Relaxed structures: Fm-3m NbN(100) on P4/mmm CoPt(001)

4 cells of NbN(100) on 5 of CoPt(001), with [01-1] along [120]; the film is strained by −4.1% and −4.1% in the plane and +1.7% along its normal. The learned potential PET-MAD placed the film on the substrate, for up to three pairs of terminations. DFT then relaxed up to 6 Å on each side of the interface, with the rest of the substrate held and the rest of the film rigid, and the same atoms of each slab alone.

The interface (20 Co, 24 N, 24 Nb and 20 Pt atoms), relaxed in r2SCAN+rVV10:
88
Lattice="2.6719 5.3438 0 -5.3438 2.6719 0 0 0 40.32" pbc="T T F"
Co 0 0 6.576
Co -2.672 2.672 6.576
Co 0 2.672 6.576
Co -2.672 5.344 6.576
Co 0 5.344 6.576
Pt -1.336 1.336 8.431
Pt -4.008 4.008 8.431
Pt -1.336 4.008 8.431
Pt 1.336 4.008 8.431
Pt -1.336 6.68 8.431
Co 0 0 10.287
Co -2.672 2.672 10.287
Co 0 2.672 10.287
Co -2.672 5.344 10.287
Co 0 5.344 10.287
Pt -1.336 1.336 12.142
Pt -4.008 4.008 12.142
Pt -1.336 4.008 12.142
Pt 1.336 4.008 12.142
Pt -1.336 6.68 12.142
Co 0 0 13.998
Co -2.672 2.672 13.998
Co 0 2.672 13.998
Co -2.672 5.344 13.998
Co 0 5.344 13.998
Pt -1.337 1.338 15.848
Pt -1.336 4.008 15.831
Pt -1.335 6.678 15.848
Pt -4.004 4.009 15.854
Pt 1.332 4.006 15.854
Co 0 0 17.67
Co -2.656 2.673 17.709
Co -0.024 2.679 17.705
Co -2.648 5.337 17.705
Co -0.016 5.343 17.709
Pt -1.352 1.309 19.543
Pt -4.033 4.02 19.502
Pt 1.361 3.995 19.502
Pt -1.32 6.707 19.543
Pt -1.336 4.008 19.617
Nb 0 0 21.71
Nb -2.672 1.336 21.836
Nb 1.336 2.672 21.763
Nb -1.336 4.008 22.141
N -0.591 1.964 22.432
N -3.397 3.314 22.422
N 0.725 4.702 22.423
N -2.081 6.052 22.432
N -2.672 1.336 24.255
N -1.336 4.009 24.313
Nb -0.68 1.998 24.615
N 1.336 2.672 24.568
Nb -3.334 3.317 24.607
Nb 0.664 4.699 24.608
Nb -1.993 6.019 24.616
N 0 0.001 24.663
Nb -2.67 1.338 26.506
Nb -1.337 4.008 26.514
Nb -4.004 5.348 26.845
Nb 2.669 5.341 26.942
N -0.728 2.035 26.97
N -3.28 3.31 26.97
N 0.603 4.708 26.97
N -1.937 5.981 26.972
N 0 0 29.139
N -2.672 1.336 29.139
Nb -0.667 2.005 29.137
N 1.336 2.671 29.139
Nb -3.339 3.341 29.137
N -1.336 4.007 29.139
Nb 0.669 4.677 29.137
Nb -2.003 6.013 29.137
N -0.663 2.005 31.328
N -3.335 3.341 31.328
N 0.673 4.677 31.328
N -1.999 6.013 31.328
Nb -2.667 1.339 31.593
Nb -5.339 2.675 31.593
Nb -1.332 4.011 31.593
Nb -4.003 5.347 31.593
Nb -0.662 2.002 33.523
Nb -3.334 3.337 33.523
Nb 0.674 4.673 33.523
Nb -1.998 6.009 33.523
N -2.666 1.334 33.847
N -5.338 2.67 33.847
N -1.33 4.006 33.847
N -4.002 5.342 33.847

The strained slab of Fm-3m NbN(100) alone (24 N and 24 Nb atoms), relaxed in r2SCAN+rVV10:
48
Lattice="2.6719 5.3438 0 -5.3438 2.6719 0 0 0 25.6" pbc="T T F"
N -0.67 1.994 6.529
N -3.342 3.33 6.529
N 0.666 4.666 6.529
N -2.006 6.002 6.529
Nb -1.338 3.998 6.931
Nb -4.01 5.334 6.931
Nb -0.002 6.67 6.931
Nb -2.674 8.006 6.931
Nb -0.672 1.994 8.928
Nb -3.341 3.331 8.928
Nb 0.667 4.667 8.928
Nb -2.008 6.002 8.928
N -1.336 3.999 9.153
N -4.012 5.334 9.153
N -0.004 6.669 9.153
N -2.672 8.007 9.153
N -0.672 1.994 11.126
N -3.34 3.331 11.126
N 0.667 4.667 11.126
N -2.008 6.002 11.126
Nb -1.335 3.999 11.714
Nb -4.013 5.333 11.714
Nb -0.005 6.669 11.714
Nb -2.671 8.006 11.714
Nb -0.672 1.998 13.911
N 1.331 2.664 13.913
Nb -3.344 3.334 13.911
N -1.341 4 13.913
Nb 0.663 4.67 13.911
N 2.667 5.336 13.913
Nb -2.008 6.006 13.911
N -0.005 6.672 13.913
N -0.669 1.998 16.102
N -3.34 3.334 16.102
N 0.667 4.67 16.102
N -2.004 6.006 16.102
Nb -1.337 4.004 16.367
Nb -4.008 5.34 16.367
Nb -0.001 6.676 16.367
Nb -2.673 8.012 16.367
Nb -0.667 1.994 18.297
Nb -3.339 3.33 18.297
Nb 0.669 4.666 18.297
Nb -2.003 6.002 18.297
N -1.335 3.999 18.621
N -4.007 5.335 18.621
N 0.001 6.67 18.621
N -2.671 8.007 18.621

The interface (20 Co, 24 N, 24 Nb and 20 Pt atoms), relaxed in r2SCAN+rVV10:
88
Lattice="2.6719 5.3438 0 -5.3438 2.6719 0 0 0 40.32" pbc="T T F"
Pt -1.336 1.336 6.664
Pt -4.008 4.008 6.664
Pt -1.336 4.008 6.664
Pt 1.336 4.008 6.664
Pt -1.336 6.68 6.664
Co 0 0 8.52
Co -2.672 2.672 8.52
Co 0 2.672 8.52
Co -2.672 5.344 8.52
Co 0 5.344 8.52
Pt -1.336 1.336 10.375
Pt -4.008 4.008 10.375
Pt -1.336 4.008 10.375
Pt 1.336 4.008 10.375
Pt -1.336 6.68 10.375
Co 0 0 12.231
Co -2.672 2.672 12.231
Co 0 2.672 12.231
Co -2.672 5.344 12.231
Co 0 5.344 12.231
Pt -1.336 1.336 14.086
Pt -4.008 4.008 14.086
Pt -1.336 4.008 14.086
Pt 1.336 4.008 14.086
Pt -1.336 6.68 14.086
Co -5.323 2.707 15.941
Co -2.708 2.691 15.941
Co 0.035 2.654 15.94
Co -2.691 5.309 15.941
Co 0 5.344 15.924
Pt -1.333 1.343 17.771
Pt -1.34 4.002 17.772
Pt 1.344 4.005 17.775
Pt -1.345 6.683 17.777
Pt -4.008 4.008 17.878
Co -0.001 5.344 19.524
Co -2.666 2.606 19.642
Co -0.006 2.739 19.64
Co 2.594 5.334 19.671
Co -2.594 5.354 19.674
Nb -4.018 4.017 21.652
Nb -1.346 2.685 21.806
Nb -0.009 5.359 21.765
Nb -2.682 6.69 21.892
N 0.661 3.331 22.35
N -0.673 0.738 22.36
N -3.35 2.037 22.351
N -2.019 4.631 22.359
N -0.011 5.355 24.206
N -2.681 6.692 24.198
Nb -0.692 0.661 24.54
Nb -3.365 1.989 24.531
Nb 0.675 3.379 24.529
N -4.018 4.019 24.517
Nb -2.001 4.707 24.541
N -1.345 2.685 24.556
Nb -0.009 5.357 26.442
Nb -2.683 6.691 26.446
Nb -4.016 4.02 26.814
N -0.709 0.617 26.892
N -3.38 1.952 26.891
Nb -1.347 2.683 26.855
N 0.686 3.415 26.891
N -1.98 4.751 26.892
Nb -0.678 0.681 29.061
Nb -3.35 2.017 29.061
N -1.347 2.683 29.062
Nb 0.658 3.353 29.061
N -4.019 4.019 29.062
Nb -2.014 4.689 29.061
N -0.011 5.355 29.062
N -2.683 6.691 29.062
N -0.674 0.681 31.252
N -3.346 2.017 31.252
N 0.662 3.353 31.252
N -2.01 4.689 31.252
Nb -1.342 2.687 31.516
Nb -4.014 4.023 31.516
Nb -0.006 5.359 31.516
Nb -2.678 6.695 31.516
Nb -0.673 0.677 33.447
Nb -3.345 2.013 33.447
Nb 0.663 3.349 33.447
Nb -2.009 4.685 33.447
N -1.341 2.681 33.771
N -4.013 4.017 33.771
N -0.005 5.353 33.771
N -2.677 6.689 33.771
